Relaxed structures: Fm-3m LiF(100) on F-43m SiGe(110)

8 cells of LiF(100) on 3 of SiGe(110), with [011] along [001]; the film is strained by +4.6% and −1.4% in the plane and −0.9% along its normal. The learned potential PET-MAD placed the film on the substrate, for up to three pairs of terminations. DFT then relaxed up to 6 Å on each side of the interface, with the rest of the substrate held and the rest of the film rigid, and the same atoms of each slab alone.

The interface (72 F, 36 Ge, 6 H, 72 Li and 36 Si atoms), relaxed in r2SCAN+rVV10:
222
Lattice="0 5.5305 0 -11.7319 0 0 0 0 56" pbc="T T F"
H -11.718 0.519 7.147
H -7.808 0.519 7.147
H -3.897 0.519 7.147
H -9.77 3.64 7.117
H -5.859 3.64 7.117
H -1.949 3.64 7.117
Si -11.725 1.399 8.355
Si -7.814 1.399 8.355
Si -3.903 1.399 8.355
Ge -9.769 2.748 8.37
Ge -5.858 2.748 8.37
Ge -1.948 2.748 8.37
Ge -11.725 0.002 10.29
Ge -7.814 0.002 10.29
Ge -3.903 0.002 10.29
Si -9.771 4.153 10.289
Si -5.86 4.153 10.289
Si -1.95 4.153 10.289
Si -11.729 1.384 12.242
Si -7.819 1.384 12.242
Si -3.908 1.384 12.242
Ge -9.773 2.767 12.244
Ge -5.862 2.767 12.244
Ge -1.952 2.767 12.244
Ge -7.821 0 14.198
Ge -3.911 0 14.198
Ge 0 0 14.198
Si -9.777 4.148 14.198
Si -5.866 4.148 14.198
Si -1.955 4.148 14.198
Si -7.821 1.383 16.154
Si -3.911 1.383 16.154
Si 0 1.383 16.154
Ge -9.777 2.765 16.154
Ge -5.866 2.765 16.154
Ge -1.955 2.765 16.154
Ge -7.821 0 18.109
Ge -3.911 0 18.109
Ge 0 0 18.109
Si -9.777 4.148 18.109
Si -5.866 4.148 18.109
Si -1.955 4.148 18.109
Si -7.821 1.383 20.064
Si -3.911 1.383 20.064
Si 0 1.383 20.064
Ge -9.777 2.765 20.064
Ge -5.866 2.765 20.064
Ge -1.955 2.765 20.064
Ge -7.821 0 22.02
Ge -3.911 0 22.02
Ge 0 0 22.02
Si -9.777 4.148 22.02
Si -5.866 4.148 22.02
Si -1.955 4.148 22.02
Si -7.821 1.383 23.975
Si -3.911 1.383 23.975
Si 0 1.383 23.975
Ge -9.777 2.765 23.975
Ge -5.866 2.765 23.975
Ge -1.955 2.765 23.975
Ge -7.821 0.022 25.946
Ge -3.912 0.022 25.947
Ge 0 0.021 25.947
Si -9.776 4.165 25.924
Si -5.866 4.163 25.924
Si -1.957 4.165 25.924
Si -7.823 1.363 27.938
Si -3.909 1.364 27.938
Si 0 1.363 27.937
Ge -9.778 2.749 27.893
Ge -1.954 2.749 27.892
Ge -5.866 2.752 27.897
Si -9.777 4.585 29.375
Si -5.866 4.591 29.38
Si -1.956 4.584 29.374
Ge -7.824 0.237 30.121
Ge -3.907 0.238 30.12
Ge -0.001 0.233 30.113
Li -8.865 1.133 33.132
Li -3.008 1.134 33.126
Li -0.07 1.137 33.106
F -10.327 2.516 33.077
F -7.395 2.514 33.102
F -4.479 2.514 33.099
F -1.544 2.517 33.074
Li -0.07 3.889 33.15
F -10.319 5.265 33.093
F -7.39 5.259 33.131
F -4.486 5.26 33.127
F -1.55 5.266 33.089
Li -5.937 1.132 33.156
Li -8.863 3.885 33.171
Li -5.937 3.882 33.19
Li -3.01 3.886 33.167
F -8.871 1.129 35.082
F -5.936 1.13 35.095
F -3.002 1.13 35.079
F -0.07 1.129 35.067
Li -10.337 2.507 35.068
Li -7.404 2.507 35.084
Li -4.468 2.507 35.082
Li -1.536 2.507 35.067
F -8.871 3.889 35.094
F -5.936 3.888 35.106
F -3.001 3.89 35.09
F -0.07 3.892 35.078
Li -10.336 5.279 35.068
Li -7.404 5.277 35.089
Li -4.47 5.277 35.087
Li -1.537 5.28 35.066
Li -0.071 1.129 37.048
F -10.339 2.51 37.048
F -1.534 2.51 37.047
Li -0.071 3.894 37.049
F -10.338 5.278 37.047
F -1.535 5.278 37.047
Li -8.873 1.129 37.053
Li -5.937 1.13 37.056
Li -3.001 1.129 37.052
F -7.405 2.51 37.055
F -4.467 2.51 37.054
Li -8.873 3.893 37.054
Li -5.936 3.892 37.058
Li -3.001 3.893 37.053
F -7.405 5.277 37.054
F -4.467 5.277 37.053
F -8.87 1.13 39.02
F -5.937 1.13 39.02
F -3.003 1.13 39.02
F -0.07 1.13 39.02
Li -10.336 2.512 39.02
Li -7.403 2.512 39.02
Li -4.47 2.512 39.02
Li -1.537 2.512 39.02
F -8.87 3.895 39.02
F -5.937 3.895 39.02
F -3.003 3.895 39.02
F -0.07 3.895 39.02
Li -10.336 5.277 39.02
Li -7.403 5.277 39.02
Li -4.47 5.277 39.02
Li -1.537 5.277 39.02
Li -8.87 1.13 40.985
Li -5.937 1.13 40.985
Li -3.003 1.13 40.985
Li -0.07 1.13 40.985
F -10.336 2.512 40.985
F -7.403 2.512 40.985
F -4.47 2.512 40.985
F -1.537 2.512 40.985
Li -8.87 3.895 40.985
Li -5.937 3.895 40.985
Li -3.003 3.895 40.985
Li -0.07 3.895 40.985
F -10.336 5.277 40.985
F -7.403 5.277 40.985
F -4.47 5.277 40.985
F -1.537 5.277 40.985
F -8.87 1.13 42.951
F -5.937 1.13 42.951
F -3.003 1.13 42.951
F -0.07 1.13 42.951
Li -10.336 2.512 42.951
Li -7.403 2.512 42.951
Li -4.47 2.512 42.951
Li -1.537 2.512 42.951
F -8.87 3.895 42.951
F -5.937 3.895 42.951
F -3.003 3.895 42.951
F -0.07 3.895 42.951
Li -10.336 5.277 42.951
Li -7.403 5.277 42.951
Li -4.47 5.277 42.951
Li -1.537 5.277 42.951
Li -8.87 1.13 44.917
Li -5.937 1.13 44.917
Li -3.003 1.13 44.917
Li -0.07 1.13 44.917
F -10.336 2.512 44.917
F -7.403 2.512 44.917
F -4.47 2.512 44.917
F -1.537 2.512 44.917
Li -8.87 3.895 44.917
Li -5.937 3.895 44.917
Li -3.003 3.895 44.917
Li -0.07 3.895 44.917
F -10.336 5.277 44.917
F -7.403 5.277 44.917
F -4.47 5.277 44.917
F -1.537 5.277 44.917
F -8.868 1.129 46.886
F -5.935 1.129 46.886
F -3.002 1.129 46.886
F -0.069 1.129 46.886
Li -10.331 2.514 46.897
Li -7.398 2.514 46.897
Li -4.465 2.514 46.897
Li -1.532 2.514 46.897
F -8.868 3.894 46.886
F -5.935 3.894 46.886
F -3.002 3.894 46.886
F -0.069 3.894 46.886
Li -10.331 5.28 46.897
Li -7.398 5.28 46.897
Li -4.465 5.28 46.897
Li -1.532 5.28 46.897
Li -8.869 1.127 48.815
Li -5.936 1.127 48.815
Li -3.003 1.127 48.815
Li -0.07 1.127 48.815
Li -8.869 3.892 48.815
Li -5.936 3.892 48.815
Li -3.003 3.892 48.815
Li -0.07 3.892 48.815
F -10.332 2.512 48.895
F -7.399 2.512 48.895
F -4.466 2.512 48.895
F -1.533 2.512 48.895
F -10.332 5.277 48.895
F -7.399 5.277 48.895
F -4.466 5.277 48.895
F -1.533 5.277 48.895

The strained slab of Fm-3m LiF(100) alone (72 F and 72 Li atoms), relaxed in r2SCAN+rVV10:
144
Lattice="0 5.5305 0 -11.7319 0 0 0 0 30.24" pbc="T T F"
F -10.335 2.519 7.227
F -7.402 2.518 7.226
F -4.469 2.517 7.227
F -1.536 2.519 7.227
F -10.335 5.284 7.227
F -7.401 5.283 7.227
F -4.469 5.283 7.227
F -1.536 5.284 7.227
Li -8.87 1.134 7.286
Li -5.934 1.134 7.286
Li -3.005 1.133 7.287
Li -0.073 1.136 7.286
Li -8.871 3.898 7.287
Li -5.942 3.899 7.285
Li -3.006 3.898 7.285
Li -0.071 3.901 7.285
F -8.868 1.136 9.22
F -5.936 1.136 9.22
F -3.002 1.136 9.22
F -0.07 1.137 9.22
Li -10.338 2.518 9.207
Li -7.405 2.517 9.208
Li -4.473 2.518 9.209
Li -1.539 2.518 9.207
F -8.868 3.901 9.22
F -5.936 3.901 9.22
F -3.003 3.901 9.22
F -0.07 3.902 9.22
Li -10.339 5.284 9.207
Li -7.404 5.282 9.207
Li -4.472 5.282 9.209
Li -1.539 5.283 9.208
Li -8.872 1.137 11.188
Li -5.941 1.137 11.188
Li -3.007 1.136 11.188
Li -0.074 1.136 11.187
F -10.335 2.519 11.187
F -7.403 2.519 11.187
F -4.47 2.519 11.187
F -1.536 2.52 11.187
Li -8.873 3.902 11.188
Li -5.939 3.903 11.188
Li -3.006 3.901 11.187
Li -0.074 3.902 11.187
F -10.336 5.285 11.187
F -7.403 5.285 11.187
F -4.47 5.284 11.187
F -1.537 5.285 11.187
F -8.871 1.138 13.157
F -5.938 1.138 13.157
F -3.005 1.138 13.157
F -0.072 1.138 13.157
Li -10.337 2.52 13.157
Li -7.404 2.52 13.157
Li -4.471 2.52 13.157
Li -1.538 2.52 13.157
F -8.871 3.903 13.157
F -5.938 3.903 13.157
F -3.005 3.903 13.157
F -0.072 3.903 13.157
Li -10.337 5.285 13.157
Li -7.404 5.285 13.157
Li -4.471 5.285 13.157
Li -1.538 5.285 13.157
Li -8.871 1.138 15.123
Li -5.938 1.138 15.123
Li -3.005 1.138 15.123
Li -0.072 1.138 15.123
F -10.337 2.52 15.123
F -7.404 2.52 15.123
F -4.471 2.52 15.123
F -1.538 2.52 15.123
Li -8.871 3.903 15.123
Li -5.938 3.903 15.123
Li -3.005 3.903 15.123
Li -0.072 3.903 15.123
F -10.337 5.285 15.123
F -7.404 5.285 15.123
F -4.471 5.285 15.123
F -1.538 5.285 15.123
F -8.871 1.138 17.088
F -5.938 1.138 17.088
F -3.005 1.138 17.088
F -0.072 1.138 17.088
Li -10.337 2.52 17.088
Li -7.404 2.52 17.088
Li -4.471 2.52 17.088
Li -1.538 2.52 17.088
F -8.871 3.903 17.088
F -5.938 3.903 17.088
F -3.005 3.903 17.088
F -0.072 3.903 17.088
Li -10.337 5.285 17.088
Li -7.404 5.285 17.088
Li -4.471 5.285 17.088
Li -1.538 5.285 17.088
Li -8.871 1.138 19.054
Li -5.938 1.138 19.054
Li -3.005 1.138 19.054
Li -0.072 1.138 19.054
F -10.337 2.52 19.054
F -7.404 2.52 19.054
F -4.471 2.52 19.054
F -1.538 2.52 19.054
Li -8.871 3.903 19.054
Li -5.938 3.903 19.054
Li -3.005 3.903 19.054
Li -0.072 3.903 19.054
F -10.337 5.285 19.054
F -7.404 5.285 19.054
F -4.471 5.285 19.054
F -1.538 5.285 19.054
F -8.869 1.137 21.024
F -5.936 1.137 21.024
F -3.003 1.137 21.024
F -0.07 1.137 21.024
Li -10.332 2.523 21.035
Li -7.399 2.523 21.035
Li -4.466 2.523 21.035
Li -1.534 2.523 21.035
F -8.869 3.902 21.024
F -5.936 3.902 21.024
F -3.003 3.902 21.024
F -0.07 3.902 21.024
Li -10.332 5.288 21.035
Li -7.399 5.288 21.035
Li -4.466 5.288 21.035
Li -1.534 5.288 21.035
Li -8.87 1.135 22.952
Li -5.937 1.135 22.952
Li -3.004 1.135 22.952
Li -0.071 1.135 22.952
F -10.333 2.52 23.033
F -7.4 2.52 23.033
F -4.467 2.52 23.033
F -1.534 2.52 23.033
Li -8.87 3.901 22.952
Li -5.937 3.901 22.952
Li -3.004 3.901 22.952
Li -0.071 3.901 22.952
F -10.333 5.286 23.033
F -7.4 5.286 23.033
F -4.467 5.286 23.033
F -1.534 5.286 23.033
